Relaxed point defects in Ga2MgSiN4 (Pmn21)

Each is one defect in a periodic cell, named by the atoms that it adds and removes. Nearby atoms may have rearranged, and its site needn't be the most stable one. Unless it was free, the lattice is the bulk crystal's, which may come from another functional.

N in place of one Mg atom (Ga16Mg7N33Si8, charge +3), loosely relaxed in r2SCAN:
64
Lattice="6.4035 5.3871 -5.0908 6.4035 -5.3871 -5.0908 -6.4035 5.3871 -5.0908" pbc="T T T"
N 6.243 4.716 -13.363
Ga 4.633 3.52 -12.699
Ga 8.082 3.699 -12.716
Si 3.154 6.243 -12.672
N 5.817 5.863 -12.63
N 3.217 1.046 -11.003
N 9.657 1.119 -10.991
N 3.15 6.422 -10.966
N 4.914 3.548 -10.8
N 1.425 3.614 -10.787
N 7.84 3.635 -10.819
N 6.442 0.725 -10.658
N 1.383 9.055 -10.727
Si 6.365 4.283 -10.288
Ga 4.816 1.71 -10.159
Ga 8.034 1.781 -10.21
Si 0.016 4.429 -10.187
Mg 3.167 4.5 -10.164
Ga 1.556 7.189 -10.172
Ga 1.627 1.788 -10.147
N 6.409 4.403 -8.559
N 6.407 -1.061 -8.432
N 0.021 4.339 -8.441
N 1.868 1.805 -8.274
N 8.307 1.816 -8.265
N -1.733 7.133 -8.271
N 4.703 1.787 -8.22
N 1.773 7.242 -8.235
N 9.546 -0.775 -8.139
N 3.232 -0.695 -8.137
N -1.505 1.387 -8.126
N 3.197 4.702 -8.103
Mg 6.46 0.871 -7.701
Si 3.232 1.003 -7.663
Ga 1.621 3.569 -7.672
Ga 4.794 3.649 -7.673
Mg 0.047 6.26 -7.66
Si 3.213 6.386 -7.651
Ga 4.801 -1.766 -7.642
Ga 7.965 -1.811 -7.609
Ga -1.518 3.667 -7.607
Ga 8.02 3.652 -7.649
Si -3.158 6.31 -7.634
N -0.388 0.518 -6.244
N 3.263 1.05 -5.904
N 6.448 -4.607 -5.668
N 4.982 -1.772 -5.669
N -1.412 3.63 -5.702
N 1.437 3.646 -5.713
N 4.987 3.665 -5.671
N 6.432 0.726 -5.605
Ga 4.904 -3.617 -5.159
Si 6.369 4.55 -5.155
Mg 3.217 4.601 -5.175
Mg 3.219 -0.86 -5.13
Ga -1.705 1.843 -5.137
Ga 4.888 1.784 -5.131
Si 0.019 4.433 -5.071
Mg -3.212 4.546 -5.13
Ga 1.915 1.983 -5.048
N 1.811 1.731 -3.185
N -1.751 1.774 -3.215
N 3.248 -0.775 -3.033
Mg 0.02 0.894 -2.638

N in place of one Mg atom (Ga16Mg7N33Si8, charge -1), loosely relaxed in r2SCAN:
64
Lattice="6.4035 5.3871 -5.0908 6.4035 -5.3871 -5.0908 -6.4035 5.3871 -5.0908" pbc="T T T"
N 6.405 4.212 -13.641
Ga 7.991 3.697 -12.751
Ga 4.816 3.758 -12.718
N 3.211 1.053 -11
N 9.618 1.072 -10.97
N 3.173 6.432 -10.976
N 1.413 3.62 -10.808
N 4.975 3.637 -10.777
N 7.819 3.649 -10.8
N 1.445 9.015 -10.82
N 6.412 0.726 -10.689
Ga 1.584 1.76 -10.165
Ga 4.814 1.785 -10.202
Ga 7.994 1.797 -10.208
Si 6.395 4.445 -10.167
Mg 3.187 4.508 -10.207
Ga 1.581 7.187 -10.171
N 6.394 -1.06 -8.452
N 6.416 4.278 -8.431
N 0.012 4.352 -8.449
N 1.914 1.849 -8.313
N 4.689 1.751 -8.251
N 8.19 1.771 -8.26
N 9.542 -0.751 -8.155
N -1.78 1.646 -8.222
N -1.767 7.19 -8.234
N 1.779 7.188 -8.227
N 3.212 -0.706 -8.141
N 3.204 4.689 -8.124
Ga 4.779 -1.759 -7.652
Ga 7.996 -1.82 -7.659
Mg 6.424 0.86 -7.682
Si 3.22 0.992 -7.666
Ga -1.561 3.624 -7.656
Ga 1.609 3.578 -7.66
Ga 4.789 3.599 -7.663
Ga 8.032 3.609 -7.654
Mg 0.001 6.289 -7.693
N -0.828 0.759 -7.625
Si 9.538 0.891 -7.613
Si -3.175 6.359 -7.649
Si 3.199 6.369 -7.634
N 3.217 1.071 -5.912
N 6.418 -4.665 -5.668
N 4.974 -1.754 -5.69
N -1.428 3.618 -5.718
N 1.425 3.631 -5.713
N 4.968 3.634 -5.734
N 6.405 0.737 -5.583
N -0.018 0.76 -5.344
Ga 4.876 -3.622 -5.175
Mg 3.196 -0.837 -5.157
Ga 1.583 1.776 -5.153
Mg 3.195 4.523 -5.158
Si 6.411 -0.95 -5.1
Ga -1.605 1.774 -5.102
Ga 4.81 1.807 -5.083
Si 0.004 4.426 -5.106
Si 6.407 4.432 -5.147
Mg -3.2 4.538 -5.146
N 1.802 1.749 -3.176
N 3.233 -0.741 -3.06
N -1.795 1.796 -3.142
Mg 0.006 0.853 -2.712

N in place of one Mg atom (Ga16Mg7N33Si8, charge -3), loosely relaxed in r2SCAN:
64
Lattice="6.4035 5.3871 -5.0908 6.4035 -5.3871 -5.0908 -6.4035 5.3871 -5.0908" pbc="T T T"
N 6.457 4.074 -13.664
Ga 8.005 3.645 -12.739
Ga 4.857 3.825 -12.741
Si 3.304 6.292 -12.665
N 5.1 6.373 -12.445
N 9.634 1.047 -11.007
N 3.213 1.051 -10.976
N 3.06 6.41 -10.921
N 1.413 3.625 -10.796
N 7.854 3.602 -10.782
N 4.998 3.659 -10.779
N 1.465 9.01 -10.828
N 6.423 0.735 -10.682
Ga 1.559 1.746 -10.175
Ga 4.823 1.796 -10.204
Ga 8.046 1.758 -10.164
Mg 3.19 4.522 -10.2
Si 6.446 4.395 -10.114
Ga 1.555 7.193 -10.139
N 6.394 -1.047 -8.465
N 0.027 4.404 -8.46
N -1.902 1.974 -8.406
N 6.419 4.151 -8.391
N 4.658 1.725 -8.256
N 1.864 1.816 -8.3
N 9.562 -0.752 -8.182
N 8.21 1.705 -8.224
N -1.768 7.196 -8.207
N 1.786 7.152 -8.208
N 3.206 -0.723 -8.134
N 3.21 4.648 -8.125
Ga 4.789 -1.809 -7.699
Ga 8.011 -1.766 -7.654
Mg 6.425 0.866 -7.677
Si 3.195 0.971 -7.664
Ga 1.589 3.571 -7.669
Ga -1.594 3.713 -7.694
Mg 0.009 6.322 -7.676
Si 3.228 6.352 -7.667
Ga 8.067 3.546 -7.649
Ga 4.779 3.564 -7.642
Si -3.189 6.395 -7.63
N 3.22 1.077 -5.911
N -1.423 3.651 -5.752
N 6.421 -4.691 -5.695
N 4.987 -1.74 -5.738
N 1.426 3.629 -5.718
N 4.969 3.624 -5.723
N 6.371 0.752 -5.585
Ga -1.498 1.674 -5.456
Ga 4.88 -3.622 -5.182
Mg 3.209 -0.841 -5.17
Mg 3.206 4.531 -5.16
Si 6.403 -0.934 -5.112
N 0.111 0.693 -5.08
Ga 1.619 1.787 -5.106
Ga 4.808 1.811 -5.053
Si -0.002 4.429 -5.116
Si 6.427 4.411 -5.13
Mg -3.192 4.512 -5.135
N -1.796 1.775 -3.204
N 3.188 -0.67 -3.079
N 1.82 1.816 -3.134
Mg 0.008 0.819 -2.856

N in place of one Mg atom (Ga16Mg7N33Si8, charge +2, atomic moments summing to 0.8 μB), loosely relaxed in r2SCAN:
64
Lattice="6.4035 5.3871 -5.0908 6.4035 -5.3871 -5.0908 -6.4035 5.3871 -5.0908" pbc="T T T"
N 6.273 4.698 -13.336
Ga 4.684 3.575 -12.707
Ga 8.053 3.711 -12.718
Si 3.19 6.242 -12.665
N 3.205 1.06 -11.026
N 9.649 1.088 -10.974
N 3.16 6.418 -10.955
N 1.418 3.615 -10.816
N 4.926 3.573 -10.797
N 7.835 3.635 -10.807
N 6.433 0.725 -10.656
N 1.384 9.054 -10.721
Si 6.365 4.343 -10.281
Ga 4.813 1.738 -10.188
Ga 1.616 1.792 -10.182
Ga 8.028 1.786 -10.206
Mg 3.169 4.497 -10.186
Ga 1.559 7.182 -10.174
N 0.016 4.334 -8.453
N 6.413 4.401 -8.533
N 6.4 -1.061 -8.436
N 1.886 1.82 -8.296
N 8.318 1.811 -8.257
N -1.743 7.158 -8.27
N 3.229 -0.702 -8.157
N 4.685 1.795 -8.235
N 1.762 7.235 -8.227
N 9.554 -0.771 -8.146
N -1.51 1.45 -8.075
N 3.193 4.697 -8.104
Ga 7.979 -1.836 -7.663
Mg 6.465 0.867 -7.706
Si 3.248 0.978 -7.658
Ga 1.612 3.598 -7.662
Ga 4.802 3.656 -7.657
Mg 0.02 6.25 -7.667
Ga 4.795 -1.778 -7.643
N -0.349 0.639 -7.551
Ga -1.518 3.594 -7.615
Ga 8.027 3.651 -7.644
Si 3.207 6.386 -7.639
N -0.166 0.638 -6.063
N 3.23 1.042 -5.918
N 4.974 -1.783 -5.671
N -1.421 3.62 -5.697
N 1.413 3.617 -5.72
N 4.991 3.67 -5.656
N 6.436 -4.607 -5.631
N 6.41 0.73 -5.606
Ga 1.641 1.798 -5.21
Mg -3.199 4.544 -5.158
Mg 3.182 4.537 -5.163
Ga 4.883 -3.628 -5.105
Si 6.411 -0.959 -5.107
Mg 3.216 -0.865 -5.126
Ga -1.66 1.804 -5.138
Ga 4.834 1.787 -5.127
Si 0.007 4.424 -5.082
Si 6.378 4.548 -5.103
N 1.776 1.704 -3.248
N -1.755 1.764 -3.2
N 3.259 -0.776 -3.029
Mg 0.009 0.888 -2.598
Si 3.227 0.939 -2.581

N in place of one Mg atom (Ga16Mg7N33Si8, charge +4, atomic moments summing to 0.7 μB), loosely relaxed in r2SCAN:
64
Lattice="6.4035 5.3871 -5.0908 6.4035 -5.3871 -5.0908 -6.4035 5.3871 -5.0908" pbc="T T T"
N 6.259 4.728 -13.366
Ga 4.627 3.523 -12.699
Ga 8.072 3.67 -12.708
Si 3.143 6.251 -12.667
N 5.826 5.871 -12.636
N 3.216 1.042 -11.008
N 9.653 1.11 -10.991
N 3.151 6.426 -10.965
N 1.432 3.623 -10.79
N 4.919 3.557 -10.805
N 7.84 3.627 -10.815
N 6.434 0.722 -10.651
N 1.382 9.055 -10.723
Si 6.371 4.284 -10.284
Ga 4.816 1.715 -10.188
Ga 1.619 1.791 -10.248
Ga 8.032 1.775 -10.209
Mg 3.178 4.513 -10.175
Ga 1.55 7.188 -10.177
N 6.405 4.394 -8.552
N 6.4 -1.057 -8.425
N 0.018 4.328 -8.44
N 8.295 1.815 -8.266
N 1.993 1.88 -8.33
N -1.74 7.138 -8.27
N 4.648 1.806 -8.242
N 1.763 7.228 -8.238
N 9.549 -0.766 -8.137
N 3.223 -0.713 -8.132
N -1.499 1.396 -8.125
N 3.198 4.701 -8.106
Mg 6.457 0.876 -7.71
Ga 4.797 3.666 -7.663
Mg 0.031 6.262 -7.658
Ga 4.808 -1.787 -7.633
Ga 7.965 -1.8 -7.621
Si 3.288 0.934 -7.614
Ga 8.019 3.648 -7.645
Ga -1.525 3.654 -7.599
Ga 1.621 3.661 -7.643
Si -3.159 6.301 -7.644
Si 3.207 6.392 -7.65
N -0.351 0.542 -6.235
N 3.253 1.034 -5.889
N 6.447 -4.607 -5.656
N 4.979 -1.778 -5.668
N -1.414 3.628 -5.698
N 1.434 3.639 -5.71
N 4.981 3.668 -5.673
N 6.421 0.722 -5.613
Ga 4.892 -3.622 -5.156
Mg 3.213 4.598 -5.158
Si 6.413 -0.96 -5.099
Mg 3.215 -0.883 -5.109
Ga -1.703 1.841 -5.137
Ga 4.889 1.789 -5.121
Si 0.008 4.428 -5.064
Mg -3.209 4.534 -5.135
Si 6.371 4.542 -5.149
Ga 1.895 1.971 -5.04
N 1.807 1.732 -3.179
N -1.754 1.765 -3.214
N 3.25 -0.784 -3.023
Mg 0.014 0.888 -2.639

N in place of one Mg atom (Ga16Mg7N33Si8, charge -2, atomic moments summing to 0.7 μB), loosely relaxed in r2SCAN:
64
Lattice="6.4035 5.3871 -5.0908 6.4035 -5.3871 -5.0908 -6.4035 5.3871 -5.0908" pbc="T T T"
N 6.424 4.2 -13.616
Ga 4.837 3.71 -12.748
Ga 7.991 3.661 -12.746
Si 3.239 6.263 -12.706
N 5.088 6.468 -12.451
N 9.631 1.049 -11.009
N 3.217 1.05 -10.982
N 3.125 6.411 -10.962
N 1.422 3.624 -10.798
N 4.996 3.645 -10.789
N 7.847 3.605 -10.789
N 1.456 9.009 -10.807
N 6.424 0.734 -10.68
Ga 1.568 1.748 -10.176
Ga 4.821 1.79 -10.197
Ga 8.035 1.767 -10.187
Mg 3.203 4.509 -10.204
Ga 1.579 7.183 -10.165
Si 6.438 4.395 -10.124
N 6.399 -1.051 -8.459
N 0.033 4.397 -8.46
N -1.873 1.958 -8.367
N 6.417 4.155 -8.398
N 4.651 1.73 -8.254
N 1.848 1.807 -8.294
N 9.579 -0.767 -8.185
N 8.212 1.716 -8.241
N -1.755 7.164 -8.225
N 1.785 7.163 -8.231
N 3.204 -0.723 -8.13
N 3.21 4.657 -8.128
Ga 4.787 -1.793 -7.686
Ga 8.008 -1.781 -7.653
Mg 6.418 0.867 -7.692
Si 3.191 0.971 -7.664
Ga 1.595 3.568 -7.666
Ga -1.585 3.743 -7.679
Mg 0.025 6.304 -7.675
Si 3.22 6.357 -7.67
Ga 4.78 3.567 -7.639
Ga 8.054 3.56 -7.637
Si -3.189 6.382 -7.633
N 3.221 1.069 -5.912
N 6.42 -4.685 -5.697
N 4.988 -1.752 -5.719
N 1.426 3.625 -5.716
N 4.974 3.617 -5.714
N -1.422 3.651 -5.74
N 6.397 0.744 -5.6
Ga -1.508 1.719 -5.311
Ga 4.877 -3.631 -5.208
Mg 3.202 -0.845 -5.17
Mg 3.205 4.52 -5.173
Si 6.414 -0.939 -5.112
N 0.094 0.697 -5.11
Ga 1.619 1.78 -5.113
Ga 4.816 1.792 -5.079
Si 0.006 4.43 -5.11
Si 6.416 4.422 -5.116
Mg -3.195 4.521 -5.127
N -1.794 1.783 -3.203
N 3.188 -0.686 -3.073
N 1.826 1.807 -3.143
Mg 0.018 0.814 -2.845

N in place of one Ga atom (Ga15Mg8N33Si8, charge +2), loosely relaxed in r2SCAN:
64
Lattice="6.4035 5.3871 -5.0908 6.4035 -5.3871 -5.0908 -6.4035 5.3871 -5.0908" pbc="T T T"
N 6.389 4.381 -13.55
Ga 4.818 3.634 -12.706
Ga 7.95 3.608 -12.715
N 3.141 1.054 -11.091
N 9.587 1.064 -10.975
N 3.15 6.422 -10.982
N 4.943 3.523 -10.77
N 1.406 3.607 -10.811
N 7.775 3.591 -10.787
N 1.445 9.022 -10.774
N 6.452 0.602 -10.63
Ga 4.787 1.717 -10.2
Ga 1.536 1.758 -10.241
Ga 7.993 1.778 -10.162
Si 6.349 4.405 -10.179
Mg 3.204 4.513 -10.217
Ga 1.588 7.174 -10.182
N 6.376 -1.099 -8.378
N 0.016 4.32 -8.411
N 6.397 4.285 -8.429
N 1.698 1.757 -8.288
N -1.785 1.756 -8.245
N 4.564 1.758 -8.202
N 8.158 1.754 -8.228
N -1.698 7.157 -8.235
N 1.749 7.162 -8.239
N 9.621 -0.723 -8.142
N 3.175 4.654 -8.087
N 3.165 -0.667 -7.964
Mg 6.372 0.872 -7.684
Si 3.1 1.035 -7.654
Ga -1.614 3.585 -7.657
Ga 1.627 3.565 -7.703
Si -3.086 6.297 -7.724
Ga 4.75 -1.79 -7.572
Ga 8.028 -1.666 -7.633
Mg -0.034 0.864 -7.551
Si 9.592 0.972 -7.628
Ga 4.794 3.623 -7.643
Ga 8.002 3.598 -7.631
Mg 0.045 6.215 -7.627
Si 3.171 6.363 -7.624
N 6.392 -4.645 -5.716
N 2.971 1.359 -5.709
N -1.413 3.584 -5.695
N 4.997 3.624 -5.704
N 4.931 -1.733 -5.645
N 6.381 0.715 -5.593
N 1.56 3.289 -5.555
N -0.145 0.643 -5.534
Mg 3.1 -0.841 -5.166
Ga 4.811 -3.604 -5.104
Si 6.383 -0.965 -5.078
Ga -1.62 1.718 -5.106
Mg -3.206 4.524 -5.095
Si 6.422 4.465 -5.116
Mg 3.31 4.594 -5.121
Ga 4.945 1.844 -5.04
N 2.138 2.173 -4.978
Si -0.047 4.336 -4.992
N 2.005 1.943 -3.642
N 3.195 -0.736 -3.092
N -1.833 1.799 -3.15
Mg -0.042 0.866 -2.832

N in place of one Ga atom (Ga15Mg8N33Si8, charge -2), loosely relaxed in r2SCAN:
64
Lattice="6.4035 5.3871 -5.0908 6.4035 -5.3871 -5.0908 -6.4035 5.3871 -5.0908" pbc="T T T"
N 6.416 4.318 -13.571
Ga 4.81 3.605 -12.743
Ga 8.023 3.616 -12.745
Si 3.219 6.365 -12.727
N 3.223 0.998 -10.985
N 9.61 1.003 -10.985
N 3.196 6.475 -10.992
N 4.955 3.51 -10.808
N 1.45 3.644 -10.755
N 7.818 3.596 -10.806
N 1.426 9.006 -10.822
N 6.432 0.696 -10.7
Mg 3.249 4.547 -10.251
Ga 4.821 1.712 -10.211
Ga 1.623 1.771 -10.232
Ga 8.003 1.761 -10.201
Si 0.021 4.425 -10.155
Si 6.355 4.399 -10.243
Ga 1.614 7.169 -10.19
N 6.411 4.339 -8.483
N 6.389 -0.988 -8.392
N 0.036 4.299 -8.404
N 1.819 1.725 -8.278
N -1.771 1.78 -8.27
N 4.666 1.769 -8.296
N 8.184 1.77 -8.254
N 3.208 -0.754 -8.171
N -1.737 7.142 -8.247
N 1.796 7.148 -8.239
N 9.62 -0.708 -8.137
N 3.215 4.653 -8.139
Mg 0.03 0.86 -7.701
Ga -1.614 3.617 -7.651
Ga 4.817 3.599 -7.674
Ga 8.019 3.628 -7.68
Mg 0.025 6.234 -7.697
Ga 4.791 -1.768 -7.619
Ga 8.016 -1.751 -7.622
Si 3.263 0.941 -7.623
Mg 6.402 0.897 -7.625
Ga 1.664 3.526 -7.639
Si 3.222 6.339 -7.642
N 3.39 0.994 -5.971
N -0.289 0.541 -5.781
N 4.983 -1.764 -5.669
N -1.447 3.642 -5.702
N 4.999 3.622 -5.725
N 6.416 -4.659 -5.628
N 1.368 3.555 -5.631
N 6.453 0.722 -5.538
Ga 4.822 -3.621 -5.119
Mg 3.144 -0.768 -5.147
Ga -1.5 1.779 -5.108
Ga 4.809 1.761 -5.114
Mg 3.213 4.443 -5.134
Si 6.413 4.433 -5.127
Mg -3.214 4.497 -5.148
N 1.064 2.312 -4.999
Si -0.046 4.423 -5.041
N 3.207 -0.711 -3.055
N -1.765 1.769 -3.145
N 1.814 1.845 -3.006
Mg 0.067 0.916 -2.73
Si 3.211 0.988 -2.561

N in place of one Ga atom (Ga15Mg8N33Si8, charge -4), loosely relaxed in r2SCAN:
64
Lattice="6.4035 5.3871 -5.0908 6.4035 -5.3871 -5.0908 -6.4035 5.3871 -5.0908" pbc="T T T"
N 6.446 4.329 -13.52
Ga 4.845 3.595 -12.696
Ga 8.041 3.609 -12.725
Si 3.257 6.398 -12.709
N 9.691 1.064 -10.988
N 3.164 6.592 -10.99
N 3.211 0.955 -10.931
N 5.689 5.516 -10.884
N 4.919 3.284 -10.79
N 7.848 3.563 -10.791
N 1.514 3.712 -10.755
N 1.417 9.028 -10.788
N 6.448 0.774 -10.629
Ga 1.628 1.808 -10.251
Mg 3.422 4.637 -10.291
Ga 8.064 1.727 -10.191
Si 6.305 4.13 -10.221
Si 0.064 4.458 -10.165
Ga 1.57 7.192 -10.168
Si 0.016 9.868 -10.171
Ga 4.787 1.579 -10.117
N 6.443 4.275 -8.49
N 6.44 -1.03 -8.435
N 0.043 4.346 -8.434
N 1.846 1.773 -8.269
N -1.741 1.824 -8.232
N 4.686 1.754 -8.203
N 8.219 1.772 -8.249
N 3.28 4.683 -8.171
N -1.72 7.12 -8.222
N 1.805 7.141 -8.22
N 3.222 -0.74 -8.112
N 9.678 -0.681 -8.08
Mg 6.446 0.868 -7.655
Ga 4.842 -1.759 -7.618
Ga 8.066 -1.776 -7.648
Si 3.244 0.971 -7.57
Ga 1.662 3.584 -7.574
Ga 4.832 3.626 -7.63
Ga 8.042 3.636 -7.642
Ga -1.582 3.672 -7.645
Mg 0.042 6.233 -7.62
Si -3.191 6.367 -7.593
Si 3.271 6.35 -7.645
Mg 0.069 0.924 -7.515
N 3.331 1.006 -5.91
N 5.027 -1.737 -5.675
N 5.011 3.642 -5.679
N -1.461 3.864 -5.712
N 1.502 3.883 -5.746
N 6.44 0.752 -5.568
N 6.434 -4.633 -5.519
N 0.113 1.437 -5.526
Ga -1.63 2.009 -5.152
Ga 4.893 -3.594 -5.097
Mg 3.168 -0.783 -5.134
Ga 4.78 1.769 -5.085
Mg -3.25 4.522 -5.081
Si 0.082 4.461 -5.112
Mg 3.235 4.502 -5.097
Mg 0.183 1.01 -3.472
N -1.765 1.819 -3.184
N 3.21 -0.711 -3.056
N 1.849 1.822 -2.905

N in place of one Ga atom (Ga15Mg8N33Si8, charge -6), loosely relaxed in r2SCAN:
64
Lattice="6.4035 5.3871 -5.0908 6.4035 -5.3871 -5.0908 -6.4035 5.3871 -5.0908" pbc="T T T"
N 6.393 4.241 -13.553
Ga 4.778 3.529 -12.721
Ga 7.995 3.57 -12.718
Si 3.224 6.332 -12.731
N 9.667 1.081 -11.011
N 3.22 6.498 -11.008
N 3.408 0.799 -10.796
N 4.906 3.445 -10.784
N 7.813 3.557 -10.794
N 1.436 3.685 -10.826
N 1.413 8.997 -10.804
N 6.391 0.777 -10.52
Ga 1.672 1.731 -10.507
Mg 3.237 4.557 -10.356
Si 6.323 4.331 -10.28
Ga 8.001 1.696 -10.199
Ga 1.612 7.132 -10.191
Ga 4.853 1.682 -10.05
N -0.023 4.281 -8.539
N 6.426 4.338 -8.504
N 1.81 1.741 -8.352
N 6.263 -0.753 -8.338
N -1.769 1.736 -8.299
N 3.283 4.702 -8.283
N 9.604 -0.755 -8.161
N 4.614 1.848 -8.158
N 8.225 1.794 -8.246
N -1.697 7.046 -8.188
N 1.771 7.118 -8.24
N 3.154 -0.748 -8.088
Ga 7.856 -1.932 -7.915
Mg 0.044 0.834 -7.786
Ga 1.661 3.573 -7.775
Ga 4.817 -1.748 -7.655
Ga -1.585 3.569 -7.694
Ga 8.038 3.646 -7.666
Ga 4.796 3.685 -7.658
Si 3.228 6.335 -7.666
Si 3.198 0.983 -7.585
Mg 6.405 1.026 -7.63
Mg 0.152 6.016 -7.454
Si -3.077 6.24 -7.451
N 1.452 4.387 -6.162
N -0.297 0.421 -5.885
N 3.283 1.018 -5.905
N -1.428 3.646 -5.805
N 4.959 -1.751 -5.708
N 4.97 3.619 -5.698
N 6.422 0.758 -5.577
N 6.385 -4.694 -5.525
Ga 4.855 -3.606 -5.151
Si 6.416 -0.952 -5.153
Mg 3.136 -0.798 -5.164
Mg 3.155 4.482 -5.183
Ga 4.773 1.732 -5.072
Ga -1.256 1.842 -5.128
Si 6.39 4.421 -5.101
Si 0.13 4.195 -5.041
Mg -3.153 4.359 -5.043
N 0.603 2.612 -4.437
Mg 0.198 1.048 -3.156
N -1.796 1.794 -3.172
N 3.232 -0.762 -3.069
N 1.88 1.645 -2.363

N in place of one Ga atom (Ga15Mg8N33Si8, charge +3, atomic moments summing to 0.7 μB), loosely relaxed in r2SCAN:
64
Lattice="6.4035 5.3871 -5.0908 6.4035 -5.3871 -5.0908 -6.4035 5.3871 -5.0908" pbc="T T T"
N 6.393 4.349 -13.544
Ga 4.806 3.625 -12.722
Ga 7.968 3.606 -12.717
N 3.148 1.065 -11.091
N 9.593 1.064 -10.976
N 3.166 6.414 -10.981
N 4.943 3.548 -10.775
N 1.406 3.606 -10.815
N 7.797 3.598 -10.779
N 1.449 9.02 -10.775
N 6.453 0.618 -10.639
Ga 4.79 1.713 -10.201
Ga 1.551 1.769 -10.236
Ga 8.006 1.767 -10.155
Si 6.366 4.325 -10.158
Si -0.014 4.422 -10.166
Mg 3.187 4.506 -10.21
Ga 1.588 7.174 -10.18
Si 0.023 9.834 -10.194
N 6.378 -1.088 -8.38
N 0.021 4.318 -8.409
N 6.414 4.342 -8.429
N 1.715 1.766 -8.287
N -1.796 1.764 -8.244
N 4.578 1.771 -8.208
N 8.153 1.76 -8.222
N -1.711 7.158 -8.245
N 1.764 7.165 -8.24
N 9.618 -0.724 -8.146
N 3.183 4.657 -8.088
N 3.173 -0.663 -7.966
Mg -0.034 0.868 -7.703
Mg 6.376 0.873 -7.674
Si 3.114 1.039 -7.658
Ga -1.609 3.591 -7.656
Ga 1.632 3.573 -7.702
Ga 4.759 -1.775 -7.569
Ga 8.025 -1.666 -7.637
Si 9.589 0.971 -7.633
Ga 4.797 3.632 -7.644
Ga 8.018 3.602 -7.626
Mg 0.046 6.222 -7.641
Si 3.177 6.362 -7.622
N -0.275 0.568 -5.667
N 2.954 1.341 -5.711
N -1.406 3.591 -5.692
N 5.002 3.623 -5.711
N 6.392 -4.648 -5.648
N 4.942 -1.736 -5.647
N 6.387 0.716 -5.588
N 1.546 3.28 -5.561
Mg 3.133 -0.849 -5.157
Ga 4.799 -3.594 -5.095
Ga -1.676 1.777 -5.073
Mg -3.21 4.537 -5.095
Mg 3.313 4.589 -5.126
Ga 4.947 1.843 -5.045
N 2.107 2.153 -4.986
Si -0.043 4.354 -4.991
N 1.963 1.915 -3.644
N 3.201 -0.738 -3.086
N -1.806 1.793 -3.14
Mg -0.051 0.874 -2.658
Si 3.312 0.908 -2.635

N in place of one Ga atom (Ga15Mg8N33Si8, charge +1, atomic moments summing to 0.7 μB), loosely relaxed in r2SCAN:
64
Lattice="6.4035 5.3871 -5.0908 6.4035 -5.3871 -5.0908 -6.4035 5.3871 -5.0908" pbc="T T T"
N 6.397 4.379 -13.55
Ga 4.821 3.627 -12.709
Ga 7.964 3.611 -12.719
Si 3.193 6.357 -12.717
N 3.139 1.058 -11.082
N 9.592 1.057 -10.976
N 3.147 6.429 -10.98
N 4.947 3.515 -10.768
N 1.406 3.612 -10.815
N 7.78 3.595 -10.787
N 1.447 9.026 -10.777
N 6.456 0.6 -10.641
Ga 4.79 1.704 -10.194
Ga 1.543 1.768 -10.225
Ga 7.994 1.774 -10.167
Si 6.347 4.404 -10.183
Mg 3.202 4.511 -10.223
Ga 1.576 7.175 -10.182
N 6.388 -1.098 -8.39
N 0.021 4.319 -8.412
N 6.401 4.294 -8.434
N 1.707 1.762 -8.27
N -1.786 1.765 -8.247
N 4.568 1.752 -8.195
N 8.161 1.755 -8.229
N -1.701 7.156 -8.232
N 1.759 7.162 -8.236
N 9.629 -0.718 -8.126
N 3.177 4.655 -8.098
N 3.172 -0.672 -7.987
Ga 8.042 -1.712 -7.654
Mg 6.378 0.86 -7.681
Ga -1.617 3.598 -7.654
Ga 4.763 -1.785 -7.584
Mg -0.032 0.868 -7.569
Si 3.101 1.028 -7.614
Ga 1.625 3.568 -7.648
Ga 4.796 3.626 -7.642
Ga 8.009 3.604 -7.636
Mg 0.036 6.222 -7.641
Si 3.183 6.358 -7.626
N 6.399 -4.641 -5.704
N 3.01 1.331 -5.722
N -1.418 3.59 -5.691
N 5.002 3.64 -5.705
N 4.931 -1.728 -5.649
N -0.162 0.636 -5.562
N 6.372 0.724 -5.586
N 1.575 3.373 -5.546
Mg 3.101 -0.815 -5.165
Ga 4.813 -3.603 -5.108
Si 6.387 -0.961 -5.079
Ga -1.621 1.726 -5.107
Ga 4.883 1.844 -5.057
Mg -3.2 4.532 -5.1
Si 6.423 4.468 -5.117
Mg 3.287 4.568 -5.111
N 2.015 2.085 -4.999
Si -0.008 4.314 -5.015
N 1.938 1.894 -3.56
N 3.198 -0.725 -3.086
N -1.816 1.791 -3.147
Mg 0.019 0.894 -2.851
Si 3.281 0.944 -2.642
